Relaxed surfaces of BaSrPd3P3 (Immm)

Miller indices refer to the conventional cell with roughly a = 4.3 Å, b = 4.3 Å, c = 35.1 Å. A slab's termination, or an adsorbate's site, needn't be the most stable one. Unless it was free, the lattice is the bulk crystal's, which may come from another functional.

A (015) slab (12 Ba, 36 P, 36 Pd and 12 Sr atoms), relaxed in r2SCAN:
96
Lattice="8.4863 0 0 2.1216 20.47 0 0 0 26.8154" pbc="T T F"
Pd 8.486 5.502 8.321
Ba 8.486 8.801 8.283
Ba 4.244 8.353 8.38
P 2.115 17.329 8.374
P 6.372 17.326 8.374
P 4.243 11.676 8.746
P 1.983 4.589 8.84
P 6.5 4.592 8.84
P 8.487 11.959 8.921
Pd 4.243 16.727 9.131
Pd 8.487 16.722 9.164
Pd 2.12 10.968 9.279
Pd 6.367 10.969 9.28
Sr 4.233 19.737 9.27
Sr 8.495 19.738 9.267
Sr 2.11 14.237 9.657
Sr 6.376 14.236 9.656
Pd 2.158 2.42 9.811
Pd 6.327 2.422 9.811
Pd 2.01 6.66 9.933
Pd 6.475 6.661 9.934
P 4.242 1.27 10.447
P 8.486 1.32 10.453
P 2.124 9.042 10.808
P 6.363 9.043 10.809
Pd 2.124 17.481 10.8
Pd 6.361 17.48 10.798
Ba 4.243 4.585 11.124
Ba 8.486 4.514 11.383
P 4.244 16.587 11.476
P 8.485 16.587 11.514
Pd 4.244 7.91 11.556
Pd 8.487 7.951 11.598
P 2.123 19.929 11.761
P 6.365 19.898 11.756
Ba 4.243 11.255 11.932
Ba 8.487 11.28 11.977
P 4.243 14.548 12.286
P 2.123 6.836 12.433
P 6.364 6.835 12.434
P 8.487 14.599 12.459
Pd 4.232 18.817 12.52
Pd 8.5 18.851 12.526
Sr 2.136 1.585 12.869
Sr 6.35 1.588 12.87
Pd 2.117 13.595 12.988
Pd 6.37 13.594 12.987
Pd 2.122 9.133 13.408
Pd 6.365 9.133 13.408
Pd 2.126 4.671 13.828
Pd 6.36 4.673 13.829
Sr 2.107 16.681 13.947
Sr 6.38 16.679 13.945
Pd 2.132 19.919 14.296
Pd 6.351 19.885 14.289
P 4.242 3.668 14.356
P 2.12 11.431 14.382
P 6.365 11.431 14.382
P 8.487 3.718 14.529
Ba 4.243 6.986 14.838
Ba 8.486 7.011 14.883
P 4.242 18.807 15.055
P 8.486 18.838 15.059
Pd 4.243 10.315 15.217
P 4.244 1.679 15.301
P 8.486 1.679 15.34
Pd 8.486 10.356 15.259
Ba 4.244 13.753 15.433
Ba 8.486 13.682 15.692
Pd 2.119 0.785 16.015
Pd 6.368 0.787 16.018
P 2.119 9.224 16.007
P 6.367 9.223 16.007
P 4.243 16.946 16.362
P 8.487 16.997 16.368
Pd 2.233 11.607 16.882
Pd 6.254 11.605 16.882
Pd 2.086 15.846 17.004
Pd 6.402 15.844 17.004
Sr 2.134 4.029 17.158
Sr 6.353 4.03 17.159
Pd 2.123 7.298 17.536
Pd 6.363 7.297 17.536
Sr 2.132 18.999 17.546
Sr 6.356 18.998 17.548
Pd 4.243 1.545 17.652
Pd 8.487 1.539 17.685
P 4.243 6.307 17.894
P 2.26 13.677 17.976
P 6.229 13.675 17.976
P 8.486 6.59 18.07
P 2.128 0.938 18.441
P 6.358 0.94 18.442
Ba 8.486 9.913 18.436
Ba 4.244 9.465 18.532
Pd 4.244 12.764 18.494

A (1 0 15) slab (12 Ba, 36 P, 36 Pd and 12 Sr atoms), relaxed in r2SCAN with the first 39 atoms held:
96
Lattice="4.3238 0 0 -2.1619 36.2617 0 0 0 27.8748" pbc="T T F"
Pd 0 32.017 11.726
Sr 0 0.651 11.838
P 2.162 3.024 11.756
Pd 2.162 5.487 11.838
P 0 34.488 11.824
Ba 0 7.975 11.968
P 2.162 10.436 12.048
Pd 2.162 12.943 12.211
P 2.162 15.449 12.374
Ba 0 17.91 12.454
Pd 2.162 20.398 12.584
Sr 0 25.234 12.585
P 2.162 27.659 12.599
P 2.162 22.861 12.666
Pd 2.162 30.129 12.696
Pd 0 11.081 13.228
Pd 0 28.294 13.761
P 0 35.562 13.79
Pd 2.162 1.763 13.873
P 0 30.764 13.858
Sr 2.162 33.189 13.872
Ba 0 4.251 14.002
P 2.162 6.712 14.082
Pd 2.162 9.219 14.245
P 2.162 11.725 14.408
Ba 0 14.186 14.488
Pd 2.162 16.675 14.618
Sr 0 21.51 14.619
P 2.162 23.935 14.633
P 2.162 19.137 14.7
Pd 2.162 26.406 14.73
Pd 0 7.357 15.262
Pd 0 24.57 15.795
P 0 31.838 15.824
P 0 27.04 15.892
Sr 2.162 29.465 15.906
Pd 0 34.301 15.907
Ba 0 0.527 16.036
P 2.162 2.988 16.116
Ba 0 15.675 7.986
P 2.161 18.082 8.14
Ba -0.001 25.284 8.19
Pd 2.162 20.494 8.37
P 2.159 22.942 8.444
Sr -0.008 32.661 8.499
P 2.159 30.408 8.57
Pd 2.162 28.018 8.818
P 2.217 35.118 8.771
Pd 0.049 1.275 9.021
Pd 0 18.663 9.194
Pd 0.059 35.874 9.428
Sr 0.009 4.566 9.625
P 2.2 2.078 9.699
P 2.167 6.731 9.766
Ba 0 11.612 9.895
P 2.161 14.157 9.95
Pd 2.163 9.086 10.122
Pd 2.162 16.684 10.212
P 2.162 19.141 10.367
Ba 0 21.708 10.406
Pd 2.164 24.179 10.536
P 2.161 31.368 10.541
P 2.161 26.54 10.63
Sr -0.001 28.983 10.563
Pd 2.083 33.76 10.768
Pd 0 14.785 11.16
Pd 2.162 5.464 16.268
P 2.159 7.923 16.458
Ba -0.011 10.472 16.54
Sr -0.009 17.847 16.642
P 2.284 20.24 16.641
Pd 2.143 13.003 16.654
Pd 2.153 22.75 16.71
P 2.127 15.438 16.772
Pd 0 3.482 17.342
Pd 0 30.399 17.675
Pd 0.351 20.936 17.824
P 0.021 23.305 17.938
P 0.007 28.042 17.87
Sr 2.18 25.719 17.964
Pd 2.161 1.673 18.227
Ba 2.161 32.941 18.192
P -0.001 35.496 18.17
P 2.162 4.102 18.316
Pd 2.151 9.289 18.366
Ba -0.003 6.675 18.598
P 2.138 11.683 18.68
P 2.065 16.352 18.832
Sr -0.038 13.856 18.879
Pd 2.161 36.134 18.922
Pd 2.038 18.793 19.101
Pd -0.115 17.14 19.479
P -0.115 19.551 19.707
Pd 0.023 26.621 19.72
P 0.052 24.279 19.885
Sr 2.248 22.047 20.02

A (1 0 17) slab (12 Ba, 36 P, 36 Pd and 12 Sr atoms), relaxed in r2SCAN with the first 37 atoms held:
96
Lattice="4.3238 0 0 -2.1619 40.0372 0 0 0 28.866" pbc="T T F"
P 2.162 35.534 12.215
Pd 2.162 38.029 12.506
P 0 0.487 12.796
Ba 2.162 2.94 13.001
Pd 2.162 17.066 12.991
P 2.162 19.529 13.213
Pd 0 5.419 13.257
Sr 0 21.95 13.35
P 2.162 24.324 13.39
Pd 0 36.118 13.427
P 0 7.874 13.464
Sr 2.162 10.248 13.503
P 0 12.669 13.64
Pd 2.162 26.779 13.597
Pd 0 15.132 13.863
Ba 0 29.258 13.853
P 2.162 31.711 14.058
Pd 2.162 34.206 14.348
P 2.162 36.701 14.638
Pd 2.162 13.244 14.833
Ba 0 39.155 14.843
Pd 0 1.597 15.099
P 2.162 15.706 15.055
Sr 0 18.128 15.193
P 2.162 20.502 15.232
P 0 4.052 15.306
Sr 2.162 6.426 15.346
Pd 0 32.295 15.269
Pd 2.162 22.957 15.439
P 0 8.847 15.483
Pd 0 11.309 15.705
Ba 0 25.435 15.695
P 2.162 27.889 15.9
Pd 2.162 30.384 16.19
P 2.162 32.879 16.48
Pd 2.162 9.422 16.675
Ba 0 35.333 16.685
Pd 2.161 7.521 8.342
Ba 2.162 0.963 8.368
P -0.001 3.297 8.659
Pd -0.001 5.714 8.963
P -0.001 8.122 9.09
Ba 2.162 10.742 9.17
Pd 2.161 3.908 9.755
P 0 15.655 9.751
Sr 2.161 17.933 9.814
Pd -0.002 13.258 9.888
P 0.001 20.403 10.223
Ba 0 36.984 10.275
P 2.161 39.387 10.275
Pd 2.164 21.229 10.58
Pd 0.001 22.852 10.552
Pd 0 1.832 10.683
P -0.001 4.264 10.968
P 2.163 23.576 11.23
Ba 2.161 6.816 11.268
Pd -0.003 9.279 11.264
Sr 0.001 26.021 11.329
Pd -0.001 39.959 11.535
P 0.002 11.65 11.597
P 2.163 28.146 11.607
Sr 2.162 14.118 11.689
P 0 16.484 11.781
Pd 2.162 30.488 12.041
Ba 0 32.99 11.982
Pd -0.007 18.851 12.094
P 2.156 11.896 16.95
Sr -0.004 14.314 17.037
Pd 2.162 19.026 17.043
Pd 2.177 37.867 16.962
P 2.16 16.65 17.075
Pd 0 28.4 17.094
P 0.037 0.263 17.179
Sr 2.17 2.671 17.178
P -0.125 5.056 17.304
Pd 0.005 7.567 17.495
P 2.163 24.081 17.581
Ba 0.001 21.704 17.722
Pd 2.162 26.489 17.833
P 2.162 28.915 18.153
Pd 1.803 5.7 18.526
Pd 2.164 34.087 18.49
Ba 0 31.437 18.572
P 2.146 8.062 18.755
Sr -0.021 10.469 18.902
P 2.149 12.832 18.914
Pd 2.158 15.15 18.866
P 2.18 36.448 18.895
Sr 0.035 38.621 19.204
P 0.097 1.075 19.291
Pd 0.124 3.507 19.68
Pd 2.278 1.834 19.979
P 2.279 4.23 20.334
P 2.109 8.964 20.744
Pd 2.138 11.326 20.685
Sr -0.09 6.716 20.77
